Relaxed structures: Immm Nb3B4(011) on Pnnm FeSe2(010)

3 cells of Nb3B4(011) on 4 of FeSe2(010), with [3-11] along [102]; the film is strained by +1.2% and −1.1% in the plane and +0.1% along its normal. The learned potential PET-MAD placed the film on the substrate, for up to three pairs of terminations. DFT then relaxed up to 6 Å on each side of the interface, with the rest of the substrate held and the rest of the film rigid, and the same atoms of each slab alone.

The interface (48 B, 32 Fe, 36 Nb and 64 Se atoms), relaxed in r2SCAN+rVV10:
180
Lattice="7.1433 4.7704 0 -7.1433 4.7704 0 0 0 50.4" pbc="T T F"
Se -3.573 3.744 7.529
Se -0.001 3.744 7.529
Se 3.571 3.744 7.529
Se -0.001 8.515 7.529
Fe -1.788 2.478 8.43
Fe 1.784 2.478 8.43
Fe -1.788 7.248 8.43
Fe 1.784 7.248 8.43
Se -0.001 1.02 9.006
Se -3.573 5.79 9.006
Se -0.001 5.79 9.006
Se 3.57 5.79 9.006
Se -1.788 3.416 10.438
Se 1.784 3.416 10.438
Se -1.788 8.186 10.438
Se 1.784 8.186 10.438
Fe -3.573 4.764 11.191
Fe -0.001 4.764 11.191
Fe 3.57 4.764 11.191
Fe -0.001 9.534 11.191
Se -1.788 1.367 11.939
Se 1.784 1.367 11.939
Se -1.788 6.138 11.939
Se 1.784 6.138 11.939
Se -3.572 3.752 13.308
Se 0 3.752 13.308
Se 3.572 3.752 13.308
Se 0 8.523 13.308
Fe -1.786 2.385 14.058
Fe 1.786 2.385 14.058
Fe -1.786 7.156 14.058
Fe 1.786 7.156 14.058
Se 0 1.018 14.808
Se -3.572 5.788 14.808
Se 0 5.788 14.808
Se 3.572 5.788 14.808
Se -1.786 3.403 16.18
Se 1.786 3.403 16.18
Se -1.786 8.174 16.18
Se 1.786 8.174 16.18
Fe 0 0 16.931
Fe -3.572 4.77 16.931
Fe 0 4.77 16.931
Fe 3.572 4.77 16.931
Se -1.786 1.367 17.681
Se 1.786 1.367 17.681
Se -1.786 6.137 17.681
Se 1.786 6.137 17.681
Se -3.572 3.752 19.053
Se 0 3.752 19.053
Se 3.572 3.752 19.053
Se 0 8.523 19.053
Fe -1.786 2.385 19.803
Fe 1.786 2.385 19.803
Fe -1.786 7.156 19.803
Fe 1.786 7.156 19.803
Se 0 1.018 20.553
Se -3.572 5.788 20.553
Se 0 5.788 20.553
Se 3.572 5.788 20.553
Se -1.786 3.403 21.925
Se 1.786 3.403 21.925
Se -1.786 8.174 21.925
Se 1.786 8.174 21.925
Fe 0 0 22.676
Fe -3.572 4.77 22.676
Fe 0 4.77 22.676
Fe 3.572 4.77 22.676
Se -1.786 1.367 23.426
Se 1.786 1.367 23.426
Se -1.786 6.137 23.426
Se 1.786 6.137 23.426
Se -3.583 3.765 24.815
Se 0.003 3.754 24.765
Se 3.581 3.754 24.775
Se 0.015 8.539 24.82
Fe -1.781 2.399 25.541
Fe 1.792 2.371 25.497
Fe -1.77 7.175 25.592
Fe 1.78 7.164 25.576
Se 0.016 1.05 26.321
Se -3.578 5.802 26.344
Se 0.021 5.809 26.299
Se 3.558 5.813 26.283
Se 1.799 3.341 27.526
Se -1.769 3.447 27.609
Se -1.765 8.331 27.691
Se 1.762 8.132 27.919
Fe 0.107 4.612 28.29
Fe 3.502 4.676 28.268
Fe -0.027 0.041 28.443
Fe -3.529 4.787 28.408
Se -1.615 5.986 29.192
Se 4.879 6.215 29.351
Se -5.037 5.937 29.894
Se 2.041 4.72 30.059
Nb -0.383 7.669 30.805
Nb -0.285 1.158 30.881
Nb -0.392 4.385 30.872
Nb 4.315 4.444 31.503
Nb -2.811 5.976 31.531
Nb -2.809 2.808 31.568
Nb 1.824 2.832 32.006
Nb -5.319 4.382 32.077
Nb 1.75 6.085 32.123
B -0.644 2.804 32.592
B 6.487 4.408 32.589
B -0.649 6.01 32.573
B -1.586 1.227 32.817
B -1.601 4.404 32.822
B -1.603 7.603 32.778
B 3.819 2.828 33.206
B -3.321 4.423 33.246
B 3.815 6.001 33.229
B -4.246 2.837 33.49
B 2.882 4.423 33.452
B -4.27 6.001 33.463
Nb 0.436 1.23 34.033
Nb 0.425 4.422 34.037
Nb 0.409 7.612 34.045
Nb -2.081 2.822 34.635
Nb 5.052 4.419 34.635
Nb -2.087 6.01 34.625
Nb 2.552 2.83 35.22
Nb -4.594 4.419 35.247
Nb 2.548 6.004 35.237
B 0.087 2.832 35.82
B 0.083 6.014 35.82
B 0.082 9.196 35.824
B -0.846 1.238 36.036
B -0.847 4.422 36.035
B -0.853 7.6 36.042
B -2.576 4.418 36.458
B 4.567 6.008 36.458
B -2.576 7.598 36.458
B -3.503 2.817 36.68
B 3.64 4.407 36.68
B -3.503 5.997 36.68
Nb 1.168 1.248 37.265
Nb 1.168 4.429 37.265
Nb 1.168 7.609 37.265
Nb -1.335 2.83 37.858
Nb 5.809 4.42 37.858
Nb -1.335 6.01 37.858
Nb 3.313 2.828 38.453
Nb -3.831 4.418 38.453
Nb 3.313 6.008 38.453
B 0.852 2.832 39.014
B -6.291 4.422 39.014
B 0.852 6.012 39.014
B -0.081 1.241 39.242
B -0.081 4.421 39.242
B -0.081 7.601 39.242
B -1.843 1.239 39.694
B -1.843 4.419 39.694
B -1.843 7.599 39.694
B -2.773 2.829 39.913
B 4.37 4.419 39.913
B -2.773 6.009 39.913
Nb 1.934 4.42 40.493
Nb -5.209 6.01 40.493
Nb 1.934 7.6 40.493
Nb -0.563 2.83 40.981
Nb 6.581 4.42 40.981
Nb -0.563 6.01 40.981
Nb 4.101 2.829 41.753
Nb -3.042 4.419 41.753
Nb 4.101 6.009 41.753
B 1.503 2.831 42.117
B -5.641 4.421 42.117
B 1.503 6.011 42.117
B 0.675 1.239 42.448
B 0.675 4.42 42.448
B 0.675 7.6 42.448
B -1.001 1.24 42.847
B -1.001 4.42 42.847
B -1.001 7.6 42.847
B -1.853 2.83 42.87
B 5.29 4.42 42.87
B -1.853 6.01 42.87

The strained slab of Immm Nb3B4(011) alone (48 B and 36 Nb atoms), relaxed in r2SCAN+rVV10:
84
Lattice="7.1433 4.7704 0 -7.1433 4.7704 0 0 0 25.6" pbc="T T F"
Nb -0.271 1.239 6.834
Nb -0.271 4.419 6.834
Nb -0.271 7.599 6.834
Nb -2.765 2.828 7.474
Nb 4.379 4.419 7.474
Nb -2.765 6.009 7.474
Nb 1.789 2.829 7.949
Nb -5.354 4.419 7.95
Nb 1.79 6.009 7.949
B -0.632 2.829 8.498
B 6.512 4.419 8.498
B -0.632 6.009 8.498
B -1.569 1.238 8.71
B -1.569 4.419 8.71
B -1.569 7.599 8.71
B 3.842 2.829 9.116
B -3.301 4.419 9.116
B 3.842 6.009 9.116
B 2.898 4.418 9.335
B -4.245 6.009 9.335
B 2.898 7.599 9.335
Nb 0.459 1.239 9.939
Nb 0.459 4.419 9.939
Nb 0.459 7.599 9.939
Nb -2.05 2.828 10.537
Nb 5.094 4.418 10.537
Nb -2.05 6.009 10.537
Nb 2.586 2.827 11.135
Nb -4.557 4.418 11.135
Nb 2.586 6.008 11.135
B 0.116 2.832 11.727
B 0.116 6.012 11.727
B 0.116 9.193 11.727
B -0.814 1.24 11.941
B -0.814 4.42 11.941
B -0.814 7.601 11.941
B -2.543 4.417 12.361
B 4.6 6.008 12.361
B -2.543 7.598 12.361
B -3.47 2.817 12.583
B 3.674 4.407 12.583
B -3.47 5.997 12.583
Nb 1.202 1.248 13.168
Nb 1.202 4.428 13.168
Nb 1.202 7.609 13.168
Nb -1.301 2.83 13.761
Nb 5.842 4.42 13.761
Nb -1.301 6.01 13.761
Nb 3.346 2.828 14.356
Nb -3.797 4.418 14.356
Nb 3.346 6.008 14.356
B 0.885 2.832 14.918
B -6.258 4.422 14.918
B 0.885 6.012 14.918
B -0.047 1.241 15.145
B -0.047 4.421 15.145
B -0.047 7.601 15.145
B -1.809 1.239 15.597
B -1.809 4.419 15.597
B -1.809 7.599 15.597
B -2.74 2.829 15.816
B 4.404 4.419 15.816
B -2.74 6.009 15.816
Nb 1.967 4.42 16.397
Nb -5.176 6.01 16.397
Nb 1.967 7.6 16.397
Nb -0.529 2.829 16.884
Nb 6.614 4.42 16.884
Nb -0.529 6.01 16.884
Nb 4.135 2.829 17.656
Nb -3.009 4.419 17.656
Nb 4.135 6.009 17.656
B 1.536 2.83 18.02
B -5.607 4.421 18.02
B 1.536 6.011 18.02
B 0.708 1.239 18.351
B 0.708 4.419 18.351
B 0.708 7.6 18.351
B -0.968 1.24 18.75
B -1.82 2.83 18.773
B -0.968 4.42 18.75
B 5.324 4.42 18.773
B -1.82 6.01 18.773
B -0.968 7.6 18.75

The interface (48 B, 32 Fe, 36 Nb and 64 Se atoms), relaxed in r2SCAN+rVV10:
180
Lattice="7.1433 4.7704 0 -7.1433 4.7704 0 0 0 50.4" pbc="T T F"
Se -3.573 3.744 7.665
Se -0.001 3.744 7.665
Se 3.571 3.744 7.665
Se -0.001 8.515 7.665
Fe -1.788 2.478 8.565
Fe 1.784 2.478 8.565
Fe -1.788 7.248 8.565
Fe 1.784 7.248 8.565
Se -0.001 1.02 9.142
Se -3.573 5.79 9.142
Se -0.001 5.79 9.142
Se 3.57 5.79 9.142
Se -1.788 3.416 10.574
Se 1.784 3.416 10.574
Se -1.788 8.186 10.574
Se 1.784 8.186 10.574
Fe -3.573 4.764 11.327
Fe -0.001 4.764 11.327
Fe 3.57 4.764 11.327
Fe -0.001 9.534 11.327
Se -1.788 1.367 12.075
Se 1.784 1.367 12.075
Se -1.788 6.138 12.075
Se 1.784 6.138 12.075
Se -3.572 3.752 13.443
Se 0 3.752 13.443
Se 3.572 3.752 13.443
Se 0 8.523 13.443
Fe -1.786 2.385 14.194
Fe 1.786 2.385 14.194
Fe -1.786 7.156 14.194
Fe 1.786 7.156 14.194
Se 0 1.018 14.944
Se -3.572 5.788 14.944
Se 0 5.788 14.944
Se 3.572 5.788 14.944
Se -1.786 3.403 16.316
Se 1.786 3.403 16.316
Se -1.786 8.174 16.316
Se 1.786 8.174 16.316
Fe 0 0 17.066
Fe -3.572 4.77 17.066
Fe 0 4.77 17.066
Fe 3.572 4.77 17.066
Se -1.786 1.367 17.816
Se 1.786 1.367 17.816
Se -1.786 6.137 17.816
Se 1.786 6.137 17.816
Se -3.572 3.752 19.188
Se 0 3.752 19.188
Se 3.572 3.752 19.188
Se 0 8.523 19.188
Fe -1.786 2.385 19.938
Fe 1.786 2.385 19.938
Fe -1.786 7.156 19.938
Fe 1.786 7.156 19.938
Se 0 1.018 20.689
Se -3.572 5.788 20.689
Se 0 5.788 20.689
Se 3.572 5.788 20.689
Se -1.786 3.403 22.061
Se 1.786 3.403 22.061
Se -1.786 8.174 22.061
Se 1.786 8.174 22.061
Fe 0 0 22.811
Fe -3.572 4.77 22.811
Fe 0 4.77 22.811
Fe 3.572 4.77 22.811
Se -1.786 1.367 23.561
Se 1.786 1.367 23.561
Se -1.786 6.137 23.561
Se 1.786 6.137 23.561
Se -0.006 3.749 24.912
Se 3.575 3.746 24.901
Se -3.582 3.768 24.936
Se 0.016 8.547 24.958
Fe -1.803 2.406 25.681
Fe 1.776 2.378 25.663
Fe -1.759 7.172 25.68
Fe 1.791 7.186 25.711
Se 0.031 5.799 26.41
Se 3.559 5.796 26.397
Se 0.008 1.047 26.491
Se -3.581 5.818 26.451
Se 1.772 3.43 27.692
Se -1.86 3.459 27.759
Se -1.738 8.228 27.779
Se 1.836 8.204 27.957
Fe 3.561 4.668 28.385
Fe -0.017 4.658 28.481
Fe -3.565 4.828 28.628
Fe -7.109 4.769 28.822
Se -1.696 6.118 29.096
Se 5.102 6.011 29.251
Se 1.875 5.851 29.387
Se 1.967 1.595 29.554
B 0.168 4.885 30.503
B 0.071 8.166 30.527
B 0.173 1.721 30.554
B -0.507 3.337 30.672
B 6.413 4.893 30.794
B -0.739 6.593 30.821
Nb -3.09 3.293 31.22
Nb 3.972 4.93 31.265
Nb -3.161 6.448 31.284
Nb -5.684 4.859 31.921
Nb 1.443 6.515 31.873
Nb 1.498 3.275 31.962
Nb -1.019 1.748 32.512
Nb -1.025 4.885 32.477
Nb -1.072 8.096 32.527
B 3.667 3.308 32.999
B -3.48 4.888 32.978
B 3.654 6.495 32.993
B -4.404 3.302 33.183
B 2.719 4.912 33.219
B -4.42 6.471 33.246
B 1.002 1.716 33.686
B 0.997 4.901 33.667
B 0.99 8.078 33.674
B 0.072 0.135 33.901
B 0.075 3.315 33.917
B 0.059 6.494 33.905
Nb -2.424 3.309 34.467
Nb 4.717 4.906 34.473
Nb -2.427 6.485 34.477
Nb 2.229 3.31 35.063
Nb -4.905 4.896 35.054
Nb 2.234 6.489 35.057
Nb -0.275 1.724 35.669
Nb -0.278 4.908 35.665
Nb -0.278 8.085 35.671
B 4.397 3.301 36.249
B -2.747 4.891 36.249
B 4.397 6.481 36.249
B -3.673 3.311 36.47
B 3.471 4.901 36.47
B -3.673 6.492 36.47
B 1.73 1.723 36.882
B 1.73 4.903 36.882
B 1.73 8.083 36.882
B 0.803 3.324 37.104
B -6.34 4.914 37.104
B 0.803 6.504 37.104
Nb -1.663 3.312 37.693
Nb 5.48 4.902 37.693
Nb -1.663 6.492 37.693
Nb 2.976 3.313 38.293
Nb -4.168 4.903 38.293
Nb 2.976 6.494 38.293
Nb 0.481 1.725 38.87
Nb 0.481 4.906 38.87
Nb 0.481 8.086 38.87
B -1.99 1.724 39.473
B -1.99 4.905 39.473
B -1.99 8.085 39.473
B -2.915 3.314 39.682
B 4.228 4.904 39.682
B -2.915 6.494 39.682
B 2.476 1.726 40.112
B -4.667 3.316 40.112
B 2.476 4.906 40.112
B 1.553 3.316 40.349
B -5.591 4.906 40.349
B 1.553 6.496 40.349
Nb -0.867 3.317 40.93
Nb 6.277 4.907 40.93
Nb -0.867 6.497 40.93
Nb 3.703 3.315 41.444
Nb -3.44 4.905 41.444
Nb 3.703 6.495 41.444
Nb 1.245 1.725 42.03
Nb 1.245 4.905 42.03
Nb 1.245 8.085 42.03
B -1.461 1.726 42.6
B -1.461 4.906 42.6
B -1.461 8.086 42.6
B -2.199 3.316 42.757
B 4.944 4.906 42.757
B -2.199 6.496 42.757

The strained slab of Immm Nb3B4(011) alone (48 B and 36 Nb atoms), relaxed in r2SCAN+rVV10:
84
Lattice="7.1433 4.7704 0 -7.1433 4.7704 0 0 0 25.6" pbc="T T F"
B 0.241 1.758 6.737
B 0.241 4.939 6.737
B 0.241 8.119 6.737
B -0.462 3.349 6.874
B 6.681 4.939 6.874
B -0.462 6.529 6.874
Nb -3.11 3.349 7.459
Nb 4.033 4.939 7.459
Nb -3.11 6.529 7.459
Nb 1.513 3.349 8.04
Nb -5.63 4.939 8.04
Nb 1.513 6.529 8.04
Nb -1.062 1.758 8.565
Nb -1.062 4.939 8.565
Nb -1.062 8.119 8.565
B 3.669 3.348 9.128
B -3.474 4.938 9.128
B 3.669 6.528 9.128
B -4.4 3.349 9.354
B 2.743 4.939 9.354
B -4.4 6.529 9.354
B 0.994 1.759 9.784
B 0.994 4.939 9.784
B 0.994 8.12 9.784
B 0.075 0.169 10.009
B 0.075 3.35 10.009
B 0.075 6.53 10.009
Nb -2.411 3.347 10.608
Nb 4.732 4.937 10.608
Nb -2.411 6.527 10.608
Nb 2.248 3.35 11.184
Nb -4.895 4.94 11.184
Nb 2.248 6.53 11.184
Nb -0.262 1.762 11.783
Nb -0.263 4.942 11.783
Nb -0.262 8.122 11.783
B 4.408 3.339 12.373
B -2.735 4.929 12.373
B 4.408 6.519 12.373
B -3.661 3.349 12.593
B 3.482 4.939 12.593
B -3.661 6.529 12.593
B 1.742 1.761 13.006
B 1.742 4.941 13.006
B 1.742 8.121 13.006
B 0.815 3.361 13.227
B -6.328 4.951 13.227
B 0.815 6.541 13.227
Nb -1.652 3.35 13.817
Nb 5.491 4.94 13.817
Nb -1.652 6.53 13.817
Nb 2.987 3.351 14.417
Nb -4.156 4.941 14.417
Nb 2.987 6.531 14.417
Nb 0.492 1.763 14.994
Nb 0.492 4.943 14.994
Nb 0.492 8.124 14.994
B -1.978 1.762 15.597
B -1.979 4.942 15.597
B -1.978 8.123 15.597
B -2.904 3.352 15.806
B 4.24 4.942 15.806
B -2.904 6.532 15.806
B 2.488 1.763 16.236
B -4.656 3.353 16.236
B 2.488 4.944 16.236
B 1.564 3.353 16.472
B -5.579 4.943 16.472
B 1.564 6.534 16.472
Nb -0.855 3.354 17.053
Nb 6.288 4.944 17.053
Nb -0.855 6.535 17.053
Nb 3.715 3.353 17.568
Nb -3.428 4.943 17.568
Nb 3.715 6.533 17.568
Nb 1.256 1.763 18.153
Nb 1.256 4.943 18.153
Nb 1.256 8.123 18.153
B -1.449 1.764 18.724
B -1.449 4.944 18.724
B -1.449 8.124 18.724
B -2.188 3.354 18.88
B 4.956 4.944 18.88
B -2.188 6.534 18.88
